Relaxed structures from a DFT study of the fcc Cu(001) / 3.5 O atoms per nm² / fcc Cu(001) junction

They can include metastable forms and reference structures, such as a clean host or a free molecule. Learned potentials proposed many of the starting structures, and made any amorphous part.

The stack (Cu125O2), relaxed in r2SCAN under constraints:
127
Lattice="7.5851 0 0 0 7.5851 0 0 0 37" pbc="T T F"
Cu 1.264 1.264 6.5
Cu 3.793 1.264 6.5
Cu 6.321 1.264 6.5
Cu 1.264 3.793 6.5
Cu 3.793 3.793 6.5
Cu 6.321 3.793 6.5
Cu 1.264 6.321 6.5
Cu 3.793 6.321 6.5
Cu 6.321 6.321 6.5
Cu 0 0 8.288
Cu 2.528 0 8.288
Cu 5.057 0 8.288
Cu 0 2.528 8.288
Cu 2.528 2.528 8.288
Cu 5.057 2.528 8.288
Cu 0 5.057 8.288
Cu 2.528 5.057 8.288
Cu 5.057 5.057 8.288
Cu 1.264 1.264 10.076
Cu 3.793 1.264 10.076
Cu 6.321 1.264 10.076
Cu 1.264 3.793 10.076
Cu 3.793 3.793 10.076
Cu 6.321 3.793 10.076
Cu 1.264 6.321 10.076
Cu 3.793 6.321 10.076
Cu 6.321 6.321 10.076
Cu 0 0 11.869
Cu 5.056 0.003 11.871
Cu 2.524 2.523 11.863
Cu 5.056 2.529 11.869
Cu 7.582 2.528 11.87
Cu 0.003 5.057 11.87
Cu 2.529 5.056 11.869
Cu 5.061 5.062 11.863
Cu 2.529 7.582 11.871
Cu 3.793 3.793 13.644
Cu 1.249 1.249 13.658
Cu 3.781 1.26 13.662
Cu 6.316 1.269 13.669
Cu 1.26 3.781 13.661
Cu 6.325 3.804 13.661
Cu 1.269 6.316 13.669
Cu 3.804 6.325 13.662
Cu 6.336 6.336 13.658
Cu 2.479 2.479 15.437
Cu 5.032 2.554 15.39
Cu 2.553 5.031 15.389
Cu 5.106 5.106 15.437
Cu 0 0 15.479
Cu 5.063 0.019 15.474
Cu 7.567 2.522 15.474
Cu 0.018 5.063 15.474
Cu 2.522 7.567 15.474
Cu 1.216 1.216 17.313
Cu 3.679 1.211 17.315
Cu 6.318 1.269 17.314
O 4.784 2.8 17.318
Cu 1.21 3.679 17.316
Cu 6.375 3.905 17.316
O 2.798 4.788 17.318
Cu 1.267 6.316 17.314
Cu 3.907 6.375 17.315
Cu 6.369 6.369 17.313
Cu 0 0 19.151
Cu 5.064 0.019 19.155
Cu 2.477 2.477 19.194
Cu 7.567 2.521 19.156
Cu 5.032 2.554 19.243
Cu 2.553 5.031 19.244
Cu 0.018 5.063 19.156
Cu 5.108 5.108 19.194
Cu 2.522 7.566 19.155
Cu 1.248 1.248 20.974
Cu 3.781 1.259 20.968
Cu 6.317 1.268 20.961
Cu 1.259 3.781 20.968
Cu 3.793 3.793 20.986
Cu 6.326 3.804 20.968
Cu 1.268 6.317 20.962
Cu 3.805 6.326 20.968
Cu 6.337 6.337 20.974
Cu 0 0 22.763
Cu 5.057 0.002 22.759
Cu 2.523 2.522 22.766
Cu 5.057 2.529 22.759
Cu 7.584 2.529 22.759
Cu 0.002 5.056 22.759
Cu 2.529 5.056 22.759
Cu 5.063 5.063 22.766
Cu 2.529 7.583 22.759
Cu 3.793 1.264 24.55
Cu 6.321 1.265 24.548
Cu 1.264 3.793 24.55
Cu 3.793 3.793 24.546
Cu 6.322 3.792 24.55
Cu 1.265 6.32 24.548
Cu 3.792 6.322 24.55
Cu 1.263 1.262 24.554
Cu 6.323 6.323 24.554
Cu 0 0 26.343
Cu 2.529 0 26.343
Cu 5.057 0 26.343
Cu 0 2.528 26.343
Cu 2.529 2.528 26.343
Cu 5.057 2.528 26.343
Cu 0 5.057 26.343
Cu 2.529 5.057 26.343
Cu 5.057 5.057 26.343
Cu 1.264 1.264 28.131
Cu 3.793 1.264 28.131
Cu 6.321 1.264 28.131
Cu 1.264 3.793 28.131
Cu 3.793 3.793 28.131
Cu 6.321 3.793 28.131
Cu 1.264 6.321 28.131
Cu 3.793 6.321 28.131
Cu 6.321 6.321 28.131
Cu 0 0 29.919
Cu 2.529 0 29.919
Cu 5.057 0 29.919
Cu 0 2.528 29.919
Cu 2.529 2.528 29.919
Cu 5.057 2.528 29.919
Cu 0 5.057 29.919
Cu 2.529 5.057 29.919
Cu 5.057 5.057 29.919

The stack (Cu125O2), relaxed in r2SCAN under constraints:
127
Lattice="7.5851 0 0 0 7.5851 0 0 0 37" pbc="T T F"
Cu 1.264 1.264 6.5
Cu 3.793 1.264 6.5
Cu 6.321 1.264 6.5
Cu 1.264 3.793 6.5
Cu 3.793 3.793 6.5
Cu 6.321 3.793 6.5
Cu 1.264 6.321 6.5
Cu 3.793 6.321 6.5
Cu 6.321 6.321 6.5
Cu 0 0 8.288
Cu 2.528 0 8.288
Cu 5.057 0 8.288
Cu 0 2.528 8.288
Cu 2.528 2.528 8.288
Cu 5.057 2.528 8.288
Cu 0 5.057 8.288
Cu 2.528 5.057 8.288
Cu 5.057 5.057 8.288
Cu 1.264 1.264 10.076
Cu 3.793 1.264 10.076
Cu 6.321 1.264 10.076
Cu 1.264 3.793 10.076
Cu 3.793 3.793 10.076
Cu 6.321 3.793 10.076
Cu 1.264 6.321 10.076
Cu 3.793 6.321 10.076
Cu 6.321 6.321 10.076
Cu 2.526 0 11.87
Cu 7.584 0.001 11.869
Cu 0.005 2.534 11.864
Cu 2.531 2.528 11.87
Cu 5.058 2.528 11.869
Cu -0.001 5.06 11.871
Cu 2.528 5.057 11.869
Cu 5.057 5.053 11.871
Cu 5.052 7.58 11.864
Cu 6.321 1.264 13.645
Cu 1.269 1.276 13.661
Cu 3.788 1.253 13.661
Cu 1.279 3.807 13.658
Cu 3.797 3.788 13.669
Cu 6.332 3.797 13.662
Cu 1.259 6.325 13.669
Cu 3.778 6.306 13.658
Cu 6.31 6.317 13.662
Cu 7.561 0.025 15.39
Cu 5.081 2.503 15.39
Cu 0.049 2.578 15.437
Cu 5.008 7.536 15.437
Cu 2.547 2.535 15.474
Cu 5.05 5.038 15.474
Cu 0.006 5.075 15.474
Cu 2.528 5.057 15.479
Cu 2.51 7.579 15.474
O 7.314 0.271 17.318
Cu 3.738 1.153 17.316
Cu 1.319 1.376 17.316
O 5.33 2.255 17.318
Cu 1.312 3.841 17.313
Cu 3.795 3.789 17.314
Cu 6.433 3.847 17.315
Cu 1.262 6.325 17.314
Cu 3.745 6.273 17.313
Cu 6.208 6.267 17.315
Cu 7.561 0.026 19.243
Cu 2.546 2.535 19.155
Cu 5.081 2.503 19.243
Cu 0.051 2.58 19.194
Cu 5.05 5.038 19.155
Cu 0.007 5.076 19.155
Cu 2.528 5.057 19.15
Cu 5.006 7.534 19.194
Cu 2.511 7.579 19.155
Cu 1.269 1.276 20.968
Cu 3.788 1.253 20.968
Cu 6.321 1.264 20.986
Cu 1.281 3.809 20.973
Cu 3.797 3.789 20.961
Cu 6.333 3.798 20.968
Cu 1.261 6.325 20.961
Cu 3.776 6.305 20.973
Cu 6.309 6.316 20.968
Cu 0 0.001 22.759
Cu 2.527 0.001 22.759
Cu 0.006 2.535 22.765
Cu 2.53 2.528 22.759
Cu 5.057 2.528 22.759
Cu 0 5.059 22.759
Cu 2.529 5.057 22.763
Cu 5.057 5.055 22.759
Cu 5.051 7.579 22.765
Cu 1.265 1.264 24.549
Cu 3.792 1.265 24.549
Cu 6.321 1.264 24.546
Cu 3.793 3.792 24.548
Cu 6.321 3.794 24.549
Cu 1.264 6.322 24.548
Cu 6.322 6.32 24.549
Cu 1.266 3.795 24.554
Cu 3.791 6.319 24.554
Cu 0 0 26.343
Cu 2.529 0 26.343
Cu 5.057 0 26.343
Cu 0 2.529 26.343
Cu 2.529 2.529 26.343
Cu 5.057 2.529 26.343
Cu 0 5.057 26.343
Cu 2.529 5.057 26.343
Cu 5.057 5.057 26.343
Cu 1.264 1.264 28.131
Cu 3.793 1.264 28.131
Cu 6.321 1.264 28.131
Cu 1.264 3.793 28.131
Cu 3.793 3.793 28.131
Cu 6.321 3.793 28.131
Cu 1.264 6.321 28.131
Cu 3.793 6.321 28.131
Cu 6.321 6.321 28.131
Cu 0 0 29.919
Cu 2.529 0 29.919
Cu 5.057 0 29.919
Cu 0 2.529 29.919
Cu 2.529 2.529 29.919
Cu 5.057 2.529 29.919
Cu 0 5.057 29.919
Cu 2.529 5.057 29.919
Cu 5.057 5.057 29.919

The stack (Cu125O2), relaxed in r2SCAN under constraints:
127
Lattice="7.5851 0 0 0 7.5851 0 0 0 37" pbc="T T F"
Cu 1.264 1.264 6.5
Cu 3.793 1.264 6.5
Cu 6.321 1.264 6.5
Cu 1.264 3.793 6.5
Cu 3.793 3.793 6.5
Cu 6.321 3.793 6.5
Cu 1.264 6.321 6.5
Cu 3.793 6.321 6.5
Cu 6.321 6.321 6.5
Cu 0 0 8.288
Cu 2.528 0 8.288
Cu 5.057 0 8.288
Cu 0 2.528 8.288
Cu 2.528 2.528 8.288
Cu 5.057 2.528 8.288
Cu 0 5.057 8.288
Cu 2.528 5.057 8.288
Cu 5.057 5.057 8.288
Cu 1.264 1.264 10.076
Cu 3.793 1.264 10.076
Cu 6.321 1.264 10.076
Cu 1.264 3.793 10.076
Cu 3.793 3.793 10.076
Cu 6.321 3.793 10.076
Cu 1.264 6.321 10.076
Cu 3.793 6.321 10.076
Cu 6.321 6.321 10.076
Cu 0 0.001 11.867
Cu 2.528 0.002 11.865
Cu 5.057 0.001 11.867
Cu 0.001 2.529 11.865
Cu 2.528 2.529 11.866
Cu 5.056 2.529 11.865
Cu 0 5.058 11.867
Cu 2.528 5.056 11.865
Cu 5.057 5.058 11.867
Cu 1.264 6.322 13.65
Cu 1.262 1.263 13.656
Cu 3.795 1.263 13.656
Cu 6.321 1.266 13.65
Cu 1.262 3.797 13.656
Cu 3.794 3.797 13.656
Cu 6.321 3.794 13.65
Cu 3.792 6.322 13.65
Cu 6.321 6.322 13.657
Cu 2.528 2.531 15.405
Cu 5.063 2.53 15.439
Cu 7.578 2.53 15.439
Cu 2.528 5.066 15.438
Cu 5.061 5.064 15.441
Cu 7.58 5.064 15.441
Cu 2.528 7.58 15.438
Cu 5.061 7.582 15.44
Cu 7.581 7.582 15.44
Cu 1.203 1.205 17.24
Cu 3.853 1.205 17.24
Cu 6.32 1.26 17.246
Cu 6.32 3.802 17.246
Cu 1.203 3.857 17.24
Cu 3.853 3.857 17.24
Cu 1.258 6.324 17.246
Cu 3.798 6.324 17.246
Cu 6.321 6.323 17.244
O 2.528 2.531 17.784
Cu 5.092 2.531 19.06
Cu 7.549 2.531 19.06
Cu 2.528 5.095 19.061
Cu 5.07 5.073 19.056
Cu 7.571 5.073 19.056
Cu 2.528 7.553 19.061
Cu 5.07 7.575 19.056
Cu 7.571 7.574 19.056
O 2.528 2.531 20.475
Cu 1.186 1.191 20.878
Cu 3.87 1.191 20.878
Cu 6.32 1.258 20.872
Cu 6.32 3.805 20.872
Cu 1.186 3.872 20.878
Cu 3.869 3.872 20.878
Cu 1.255 6.324 20.872
Cu 3.801 6.324 20.872
Cu 6.32 6.324 20.873
Cu 2.527 2.531 22.705
Cu 5.068 2.531 22.682
Cu 7.572 2.531 22.682
Cu 2.528 5.071 22.682
Cu 5.063 5.067 22.686
Cu 7.578 5.066 22.686
Cu 2.528 7.577 22.682
Cu 5.063 7.581 22.686
Cu 7.578 7.581 22.686
Cu 1.263 1.266 24.465
Cu 3.792 1.266 24.465
Cu 6.32 1.266 24.474
Cu 1.263 3.796 24.465
Cu 3.792 3.796 24.465
Cu 6.32 3.796 24.474
Cu 1.262 6.324 24.474
Cu 3.793 6.324 24.474
Cu 6.32 6.324 24.473
Cu 2.527 0.002 26.26
Cu 5.056 0.002 26.26
Cu 7.584 0.002 26.26
Cu 2.527 2.531 26.26
Cu 5.056 2.531 26.26
Cu 7.584 2.531 26.26
Cu 2.527 5.059 26.26
Cu 5.056 5.059 26.26
Cu 7.584 5.059 26.26
Cu 1.263 1.267 28.048
Cu 3.791 1.267 28.048
Cu 6.32 1.267 28.048
Cu 1.263 3.795 28.048
Cu 3.791 3.795 28.048
Cu 6.32 3.795 28.048
Cu 1.263 6.323 28.048
Cu 3.791 6.323 28.048
Cu 6.32 6.323 28.048
Cu 2.527 0.002 29.836
Cu 5.056 0.002 29.836
Cu 7.584 0.002 29.836
Cu 2.527 2.531 29.836
Cu 5.056 2.531 29.836
Cu 7.584 2.531 29.836
Cu 2.527 5.059 29.836
Cu 5.056 5.059 29.836
Cu 7.584 5.059 29.836

The stack (Cu126O2), relaxed in r2SCAN under constraints:
128
Lattice="7.5851 0 0 0 7.5851 0 0 0 37" pbc="T T F"
Cu 1.264 1.264 6.5
Cu 3.793 1.264 6.5
Cu 6.321 1.264 6.5
Cu 1.264 3.793 6.5
Cu 3.793 3.793 6.5
Cu 6.321 3.793 6.5
Cu 1.264 6.321 6.5
Cu 3.793 6.321 6.5
Cu 6.321 6.321 6.5
Cu 0 0 8.288
Cu 2.528 0 8.288
Cu 5.057 0 8.288
Cu 0 2.528 8.288
Cu 2.528 2.528 8.288
Cu 5.057 2.528 8.288
Cu 0 5.057 8.288
Cu 2.528 5.057 8.288
Cu 5.057 5.057 8.288
Cu 1.264 1.264 10.076
Cu 3.793 1.264 10.076
Cu 6.321 1.264 10.076
Cu 1.264 3.793 10.076
Cu 3.793 3.793 10.076
Cu 6.321 3.793 10.076
Cu 1.264 6.321 10.076
Cu 3.793 6.321 10.076
Cu 6.321 6.321 10.076
Cu 0.002 0 11.863
Cu 5.057 0 11.864
Cu 0 2.528 11.874
Cu 2.528 2.526 11.863
Cu 5.057 2.529 11.868
Cu 0 5.056 11.868
Cu 2.527 5.057 11.863
Cu 5.058 5.056 11.872
Cu 2.529 7.583 11.862
Cu 1.278 1.249 13.655
Cu 3.791 1.258 13.654
Cu 6.315 1.252 13.654
Cu 1.275 3.799 13.655
Cu 3.785 3.789 13.651
Cu 6.312 3.801 13.662
Cu 1.269 6.322 13.655
Cu 3.789 6.324 13.651
Cu 6.324 6.327 13.652
Cu 0.006 2.522 15.346
Cu 5.024 2.513 15.447
Cu 0.015 5.089 15.447
Cu 5.024 5.088 15.426
Cu 2.546 2.516 15.462
Cu 2.538 5.062 15.457
Cu 0.012 7.567 15.462
Cu 2.548 7.566 15.466
Cu 5.052 7.575 15.458
Cu 6.196 3.917 17.127
Cu 1.395 1.135 17.331
Cu 6.22 1.137 17.308
Cu 3.798 1.237 17.314
Cu 3.78 3.784 17.304
Cu 1.393 3.892 17.308
Cu 1.289 6.315 17.315
Cu 3.798 6.314 17.311
Cu 6.329 6.333 17.303
O 0.016 2.512 17.355
Cu 4.963 2.393 19.212
Cu 2.576 2.501 19.216
O 6.339 3.773 19.165
Cu 2.558 5.047 19.206
Cu 0.135 5.148 19.212
Cu 4.961 5.15 19.189
Cu 0.027 7.536 19.217
Cu 2.558 7.556 19.209
Cu 5.067 7.555 19.205
Cu 0.159 2.367 19.393
Cu 1.331 1.196 21.094
Cu 3.817 1.223 21.063
Cu 6.341 1.196 21.073
Cu 1.331 3.772 21.073
Cu 3.809 3.769 21.058
Cu 1.304 6.295 21.062
Cu 3.808 6.304 21.054
Cu 6.343 6.303 21.058
Cu 6.35 3.762 21.174
Cu 0.043 2.483 22.858
Cu 2.57 2.496 22.869
Cu 5.08 2.486 22.865
Cu 0.041 5.032 22.866
Cu 2.565 5.026 22.866
Cu 5.078 5.035 22.865
Cu 0.032 7.542 22.869
Cu 2.566 7.546 22.87
Cu 5.086 7.548 22.865
Cu 1.298 1.228 24.648
Cu 6.355 3.757 24.647
Cu 3.828 1.228 24.657
Cu 6.356 1.229 24.652
Cu 1.298 3.756 24.652
Cu 3.828 3.759 24.657
Cu 1.299 6.285 24.657
Cu 3.826 6.286 24.658
Cu 6.353 6.284 24.657
Cu 0.035 2.492 26.445
Cu 2.563 2.492 26.445
Cu 5.091 2.492 26.445
Cu 0.035 5.02 26.445
Cu 2.563 5.02 26.445
Cu 5.091 5.02 26.445
Cu 0.035 7.549 26.445
Cu 2.563 7.549 26.445
Cu 5.091 7.549 26.445
Cu 1.299 1.228 28.233
Cu 3.827 1.228 28.233
Cu 6.356 1.228 28.233
Cu 1.299 3.756 28.233
Cu 3.827 3.756 28.233
Cu 6.356 3.756 28.233
Cu 1.299 6.285 28.233
Cu 3.827 6.285 28.233
Cu 6.356 6.285 28.233
Cu 0.035 2.492 30.02
Cu 2.563 2.492 30.02
Cu 5.091 2.492 30.02
Cu 0.035 5.02 30.02
Cu 2.563 5.02 30.02
Cu 5.091 5.02 30.02
Cu 0.035 7.549 30.02
Cu 2.563 7.549 30.02
Cu 5.091 7.549 30.02

The stack (Cu125O2), relaxed in r2SCAN under constraints:
127
Lattice="7.5851 0 0 0 7.5851 0 0 0 37" pbc="T T F"
Cu 1.264 1.264 6.5
Cu 3.793 1.264 6.5
Cu 6.321 1.264 6.5
Cu 1.264 3.793 6.5
Cu 3.793 3.793 6.5
Cu 6.321 3.793 6.5
Cu 1.264 6.321 6.5
Cu 3.793 6.321 6.5
Cu 6.321 6.321 6.5
Cu 0 0 8.288
Cu 2.528 0 8.288
Cu 5.057 0 8.288
Cu 0 2.528 8.288
Cu 2.528 2.528 8.288
Cu 5.057 2.528 8.288
Cu 0 5.057 8.288
Cu 2.528 5.057 8.288
Cu 5.057 5.057 8.288
Cu 1.264 1.264 10.076
Cu 3.793 1.264 10.076
Cu 6.321 1.264 10.076
Cu 1.264 3.793 10.076
Cu 3.793 3.793 10.076
Cu 6.321 3.793 10.076
Cu 1.264 6.321 10.076
Cu 3.793 6.321 10.076
Cu 6.321 6.321 10.076
Cu 5.056 0.001 11.865
Cu 7.58 0.005 11.871
Cu 0.002 2.529 11.866
Cu 2.534 2.523 11.863
Cu 5.06 2.527 11.864
Cu 2.528 5.055 11.866
Cu 5.052 5.063 11.871
Cu 7.582 5.06 11.865
Cu 2.529 7.581 11.863
Cu 1.268 3.788 13.641
Cu 6.325 3.813 13.642
Cu 1.245 6.316 13.641
Cu 1.274 1.256 13.652
Cu 3.805 1.252 13.661
Cu 6.324 1.273 13.663
Cu 3.8 3.783 13.653
Cu 3.784 6.318 13.664
Cu 6.304 6.337 13.663
Cu 7.582 0.02 15.448
Cu 2.552 2.503 15.418
Cu 0.048 2.576 15.421
Cu 5.108 2.551 15.424
Cu 2.482 5.008 15.42
Cu 5.037 5.061 15.448
Cu 7.557 5.086 15.446
Cu 2.505 7.534 15.424
Cu 5.025 0.033 15.484
Cu 6.459 1.402 17.177
Cu 3.655 6.184 17.176
Cu 6.285 6.358 17.205
Cu 1.28 1.235 17.274
O 3.211 1.85 17.35
Cu 1.226 3.831 17.258
Cu 3.824 3.779 17.273
Cu 6.329 3.854 17.268
Cu 1.203 6.315 17.268
Cu 4.407 0.651 18.181
O 5.603 7.037 19.011
Cu 7.533 0.067 19.087
Cu 0.025 2.572 19.092
Cu 2.484 5.033 19.093
Cu 0.002 5.056 19.103
Cu 4.989 5.109 19.087
Cu 2.528 2.529 19.156
Cu 5.158 2.703 19.184
Cu 2.354 7.485 19.184
Cu 1.231 1.282 20.913
Cu 3.788 1.27 20.877
Cu 6.308 1.353 20.937
Cu 1.256 3.801 20.915
Cu 3.776 3.827 20.913
Cu 6.331 3.879 20.941
Cu 1.179 6.311 20.94
Cu 3.705 6.336 20.936
Cu 6.261 6.384 20.943
Cu 2.489 0.029 22.697
Cu 7.539 0.046 22.709
Cu 5.008 0.05 22.7
Cu 2.509 2.55 22.698
Cu 5.029 2.569 22.696
Cu 7.568 2.571 22.719
Cu 2.488 5.074 22.719
Cu 5.013 5.105 22.708
Cu 7.545 5.099 22.72
Cu 1.233 1.297 24.49
Cu 3.757 1.302 24.496
Cu 6.284 1.306 24.497
Cu 1.231 3.827 24.496
Cu 3.761 3.825 24.49
Cu 6.285 3.833 24.495
Cu 1.226 6.359 24.495
Cu 3.752 6.36 24.497
Cu 6.279 6.364 24.498
Cu 2.492 0.038 26.285
Cu 5.02 0.038 26.285
Cu 7.549 0.038 26.285
Cu 2.492 2.566 26.285
Cu 5.02 2.566 26.285
Cu 7.549 2.566 26.285
Cu 2.492 5.095 26.285
Cu 5.02 5.095 26.285
Cu 7.549 5.095 26.285
Cu 1.228 1.302 28.073
Cu 3.756 1.302 28.073
Cu 6.285 1.302 28.073
Cu 1.228 3.831 28.073
Cu 3.756 3.831 28.073
Cu 6.285 3.831 28.073
Cu 1.228 6.359 28.073
Cu 3.756 6.359 28.073
Cu 6.285 6.359 28.073
Cu 2.492 0.038 29.861
Cu 5.02 0.038 29.861
Cu 7.549 0.038 29.861
Cu 2.492 2.566 29.861
Cu 5.02 2.566 29.861
Cu 7.549 2.566 29.861
Cu 2.492 5.095 29.861
Cu 5.02 5.095 29.861
Cu 7.549 5.095 29.861

The stack (Cu125O2), relaxed in r2SCAN under constraints:
127
Lattice="7.5851 0 0 0 7.5851 0 0 0 37" pbc="T T F"
Cu 1.264 1.264 6.5
Cu 3.793 1.264 6.5
Cu 6.321 1.264 6.5
Cu 1.264 3.793 6.5
Cu 3.793 3.793 6.5
Cu 6.321 3.793 6.5
Cu 1.264 6.321 6.5
Cu 3.793 6.321 6.5
Cu 6.321 6.321 6.5
Cu 0 0 8.288
Cu 2.528 0 8.288
Cu 5.057 0 8.288
Cu 0 2.528 8.288
Cu 2.528 2.528 8.288
Cu 5.057 2.528 8.288
Cu 0 5.057 8.288
Cu 2.528 5.057 8.288
Cu 5.057 5.057 8.288
Cu 1.264 1.264 10.076
Cu 3.793 1.264 10.076
Cu 6.321 1.264 10.076
Cu 1.264 3.793 10.076
Cu 3.793 3.793 10.076
Cu 6.321 3.793 10.076
Cu 1.264 6.321 10.076
Cu 3.793 6.321 10.076
Cu 6.321 6.321 10.076
Cu 0.001 0 11.868
Cu 5.055 0 11.868
Cu 0 2.528 11.868
Cu 2.528 2.527 11.87
Cu 5.057 2.528 11.868
Cu 2.528 5.056 11.864
Cu 5.058 5.057 11.865
Cu 7.584 5.057 11.865
Cu 2.528 7.584 11.872
Cu 1.265 1.263 13.659
Cu 3.792 1.263 13.659
Cu 6.321 1.264 13.653
Cu 1.262 3.794 13.651
Cu 3.794 3.794 13.651
Cu 6.321 3.795 13.654
Cu 1.265 6.316 13.656
Cu 3.792 6.316 13.656
Cu 6.321 6.323 13.65
Cu 2.528 2.538 15.442
Cu 5.062 2.542 15.441
Cu 7.58 2.541 15.441
Cu 2.528 5.043 15.445
Cu 5.062 5.062 15.445
Cu 7.58 5.062 15.445
Cu 2.528 7.563 15.445
Cu 5.06 7.577 15.441
Cu 7.582 7.577 15.441
Cu 1.252 1.258 17.153
Cu 3.805 1.258 17.153
Cu 6.321 1.286 17.234
Cu 1.267 3.803 17.247
Cu 3.79 3.803 17.247
Cu 6.321 3.833 17.247
Cu 1.263 6.274 17.252
Cu 3.793 6.274 17.252
Cu 6.32 6.334 17.251
O 1.271 1.366 19.106
O 3.784 1.369 19.106
Cu 5.127 2.689 19.108
Cu 7.516 2.689 19.108
Cu 2.528 4.958 19.11
Cu 0.006 5.086 19.112
Cu 5.05 5.087 19.112
Cu 2.528 7.389 19.106
Cu 5.12 7.518 19.108
Cu 7.519 7.516 19.108
Cu 6.321 1.286 20.983
Cu 1.268 3.801 20.97
Cu 3.789 3.801 20.97
Cu 6.321 3.832 20.971
Cu 1.264 6.276 20.965
Cu 3.792 6.277 20.965
Cu 6.32 6.336 20.967
Cu 1.254 1.258 21.061
Cu 3.803 1.258 21.061
Cu 2.528 2.538 22.776
Cu 5.061 2.541 22.777
Cu 7.581 2.541 22.777
Cu 2.528 5.043 22.77
Cu 5.061 5.063 22.771
Cu 7.58 5.063 22.771
Cu 2.528 7.564 22.773
Cu 5.059 7.579 22.776
Cu 7.582 7.579 22.776
Cu 1.265 1.264 24.562
Cu 3.791 1.264 24.562
Cu 6.321 1.265 24.565
Cu 1.263 3.794 24.566
Cu 3.793 3.794 24.566
Cu 6.321 3.796 24.563
Cu 1.266 6.317 24.562
Cu 3.791 6.317 24.562
Cu 6.321 6.323 24.566
Cu 0 0 26.355
Cu 2.528 0 26.355
Cu 5.056 0 26.355
Cu 0 2.529 26.355
Cu 2.528 2.529 26.355
Cu 5.056 2.529 26.355
Cu 0 5.057 26.355
Cu 2.528 5.057 26.355
Cu 5.056 5.057 26.355
Cu 1.264 1.264 28.143
Cu 3.792 1.264 28.143
Cu 6.321 1.264 28.143
Cu 1.264 3.793 28.143
Cu 3.792 3.793 28.143
Cu 6.321 3.793 28.143
Cu 1.264 6.321 28.143
Cu 3.792 6.321 28.143
Cu 6.321 6.321 28.143
Cu 0 0 29.931
Cu 2.528 0 29.931
Cu 5.056 0 29.931
Cu 0 2.529 29.931
Cu 2.528 2.529 29.931
Cu 5.056 2.529 29.931
Cu 0 5.057 29.931
Cu 2.528 5.057 29.931
Cu 5.056 5.057 29.931

The stack (Cu126O2), relaxed in r2SCAN under constraints:
128
Lattice="7.5851 0 0 0 7.5851 0 0 0 37" pbc="T T F"
Cu 1.264 1.264 6.5
Cu 3.793 1.264 6.5
Cu 6.321 1.264 6.5
Cu 1.264 3.793 6.5
Cu 3.793 3.793 6.5
Cu 6.321 3.793 6.5
Cu 1.264 6.321 6.5
Cu 3.793 6.321 6.5
Cu 6.321 6.321 6.5
Cu 0 0 8.288
Cu 2.528 0 8.288
Cu 5.057 0 8.288
Cu 0 2.528 8.288
Cu 2.528 2.528 8.288
Cu 5.057 2.528 8.288
Cu 0 5.057 8.288
Cu 2.528 5.057 8.288
Cu 5.057 5.057 8.288
Cu 1.264 1.264 10.076
Cu 3.793 1.264 10.076
Cu 6.321 1.264 10.076
Cu 1.264 3.793 10.076
Cu 3.793 3.793 10.076
Cu 6.321 3.793 10.076
Cu 1.264 6.321 10.076
Cu 3.793 6.321 10.076
Cu 6.321 6.321 10.076
Cu 0 0 11.87
Cu 2.528 0.002 11.863
Cu 5.057 0 11.87
Cu 0.002 2.528 11.864
Cu 2.528 2.528 11.867
Cu 5.055 2.528 11.864
Cu 0 5.057 11.87
Cu 2.528 5.055 11.863
Cu 5.057 5.057 11.87
Cu 1.261 1.26 13.657
Cu 3.796 1.26 13.657
Cu 6.321 1.269 13.652
Cu 1.261 3.797 13.657
Cu 3.796 3.797 13.657
Cu 6.321 3.788 13.652
Cu 1.27 6.321 13.652
Cu 3.787 6.321 13.652
Cu 6.321 6.321 13.657
Cu 0 0 15.437
Cu 5.057 0 15.437
Cu 2.529 2.529 15.377
Cu 0 5.057 15.437
Cu 5.057 5.057 15.437
Cu 5.074 2.528 15.46
Cu 7.568 2.528 15.46
Cu 2.529 5.074 15.46
Cu 2.529 7.568 15.46
Cu 6.321 6.321 17.129
Cu 1.151 1.151 17.282
Cu 3.907 1.151 17.283
Cu 6.321 1.278 17.318
Cu 6.321 3.778 17.318
Cu 1.151 3.906 17.283
Cu 3.906 3.906 17.283
Cu 1.281 6.321 17.319
Cu 3.777 6.321 17.319
O 2.529 2.528 17.444
O 6.322 6.321 19.091
Cu 5.073 2.528 19.217
Cu 7.569 2.528 19.217
Cu 2.529 5.072 19.218
Cu 2.529 7.572 19.218
Cu 0.114 0.113 19.254
Cu 4.944 0.113 19.253
Cu 0.114 4.944 19.254
Cu 4.944 4.944 19.253
Cu 2.529 2.529 19.406
Cu 1.265 1.265 21.099
Cu 3.793 1.265 21.099
Cu 6.321 1.282 21.076
Cu 1.265 3.792 21.099
Cu 3.793 3.792 21.099
Cu 6.321 3.775 21.076
Cu 1.282 6.321 21.076
Cu 3.775 6.321 21.076
Cu 6.321 6.321 21.159
Cu 0.004 0.005 22.879
Cu 5.053 0.005 22.879
Cu 2.529 2.529 22.879
Cu 5.062 2.528 22.884
Cu 7.58 2.528 22.884
Cu 0.004 5.052 22.879
Cu 2.529 5.062 22.884
Cu 5.053 5.052 22.879
Cu 2.529 7.581 22.884
Cu 1.264 1.264 24.666
Cu 3.793 1.264 24.666
Cu 6.321 1.262 24.673
Cu 1.264 3.793 24.666
Cu 3.793 3.793 24.666
Cu 6.321 3.795 24.673
Cu 1.263 6.321 24.672
Cu 3.795 6.321 24.672
Cu 6.321 6.321 24.669
Cu 0 0 26.46
Cu 2.529 0 26.46
Cu 5.057 0 26.46
Cu 0 2.528 26.46
Cu 2.529 2.528 26.46
Cu 5.057 2.528 26.46
Cu 0 5.057 26.46
Cu 2.529 5.057 26.46
Cu 5.057 5.057 26.46
Cu 1.265 1.264 28.248
Cu 3.793 1.264 28.248
Cu 6.321 1.264 28.248
Cu 1.265 3.793 28.248
Cu 3.793 3.793 28.248
Cu 6.321 3.793 28.248
Cu 1.265 6.321 28.248
Cu 3.793 6.321 28.248
Cu 6.321 6.321 28.248
Cu 0 0 30.036
Cu 2.529 0 30.036
Cu 5.057 0 30.036
Cu 0 2.528 30.036
Cu 2.529 2.528 30.036
Cu 5.057 2.528 30.036
Cu 0 5.057 30.036
Cu 2.529 5.057 30.036
Cu 5.057 5.057 30.036
